Relaxed point defects in MgZr2N4Li2 (R-3m)

Each is one defect in a periodic cell, named by the atoms that it adds and removes. Nearby atoms may have rearranged, and its site needn't be the most stable one. Unless it was free, the lattice is the bulk crystal's, which may come from another functional.

One N vacancy (Li24Mg12N47Zr24), relaxed in r2SCAN:
107
Lattice="9.7335 5.6196 0 0 -11.2393 0 3.2445 -14.9857 -10.5678" pbc="T T T"
Mg 4.868 -23.419 -10.551
Mg 3.257 -20.597 -10.562
Mg 9.722 -20.599 -10.562
Mg 11.356 -17.795 -10.551
Mg 3.242 -14.986 -10.551
Mg 6.488 -15 -10.562
Mg 9.736 -14.987 -10.552
Mg 8.109 -12.179 -10.551
Mg 11.355 -12.174 -10.551
Mg 6.489 -20.663 -10.535
Mg 4.817 -17.767 -10.534
Mg 8.161 -17.768 -10.534
N 3.246 -22.481 -9.228
N 4.869 -19.668 -9.234
N 8.109 -19.668 -9.234
N 3.243 -16.858 -9.231
N 6.488 -16.862 -9.234
N 9.735 -16.859 -9.233
N 4.866 -14.051 -9.227
N 8.112 -14.05 -9.228
N 11.357 -14.049 -9.229
N 6.489 -11.242 -9.232
N 9.733 -11.24 -9.228
N 11.355 -8.429 -9.227
Zr 3.242 -18.735 -7.998
Zr 6.488 -18.734 -8.025
Zr 4.866 -15.921 -8.002
Zr 8.11 -15.92 -8.004
Zr 11.357 -15.923 -8.016
Zr 3.244 -13.114 -8.012
Zr 6.489 -13.116 -8.009
Zr 9.734 -13.114 -8.013
Zr 4.865 -10.306 -8.004
Zr 8.114 -10.305 -8.004
Zr 11.355 -10.303 -8.013
Zr 9.736 -7.495 -7.997
N 4.865 -17.794 -6.782
N 3.246 -14.985 -6.784
N 6.489 -14.982 -6.782
N 9.732 -14.985 -6.786
N 4.869 -12.172 -6.782
N 8.113 -12.171 -6.783
N 11.358 -12.175 -6.782
N 3.245 -9.366 -6.784
N 6.489 -9.365 -6.787
N 9.733 -9.362 -6.782
N 8.11 -6.552 -6.784
N 11.353 -6.554 -6.781
Li 6.485 -16.863 -5.923
Li 3.243 -16.846 -5.917
Li 4.857 -14.051 -5.917
Li 11.35 -14.063 -5.923
Li 8.122 -14.042 -5.923
Li 3.241 -11.243 -5.922
Li 6.498 -11.232 -5.923
Li 9.739 -11.238 -5.921
Li 4.874 -8.437 -5.925
Li 8.094 -8.422 -5.925
Li 11.369 -8.437 -5.917
Li 9.726 -5.61 -5.924
Li 1.593 -12.167 -4.664
Li 4.893 -12.164 -4.664
Li 9.71 -9.347 -4.665
Li 1.629 -6.586 -4.664
Li 4.86 -6.584 -4.664
Li 6.511 -3.732 -4.665
Li 3.246 -14.987 -4.623
Li 8.105 -12.178 -4.647
Li 3.246 -9.358 -4.649
Li 6.489 -9.368 -4.647
Li 8.118 -6.559 -4.648
Li 9.732 -3.748 -4.646
N 1.63 -14.056 -3.766
N 4.858 -14.056 -3.765
N 3.244 -11.253 -3.786
N 6.492 -11.239 -3.774
N 9.744 -11.236 -3.786
N 1.62 -8.437 -3.775
N 4.868 -8.437 -3.775
N 8.106 -8.431 -3.775
N 3.244 -5.613 -3.764
N 6.478 -5.617 -3.785
N 9.729 -5.619 -3.774
N 8.116 -2.811 -3.775
Zr 3.244 -13.029 -2.618
Zr 1.551 -4.723 -2.617
Zr 4.938 -4.724 -2.615
Zr 1.617 -10.281 -2.543
Zr 4.872 -10.281 -2.542
Zr 8.09 -10.307 -2.542
Zr 3.245 -7.482 -2.541
Zr 6.504 -7.507 -2.543
Zr 9.742 -7.497 -2.542
Zr 8.133 -4.688 -2.542
Zr 6.48 -1.877 -2.543
Zr 9.718 -1.888 -2.543
N 1.637 -12.184 -1.341
N 3.244 -9.362 -1.336
N 6.489 -9.365 -1.33
N 8.115 -6.558 -1.335
N 1.622 -6.539 -1.341
N 4.867 -6.54 -1.341
N 6.475 -3.755 -1.341
N 9.733 -3.746 -1.33
N 4.852 -0.944 -1.342
N 8.108 -0.938 -1.337
N 9.748 1.865 -1.342
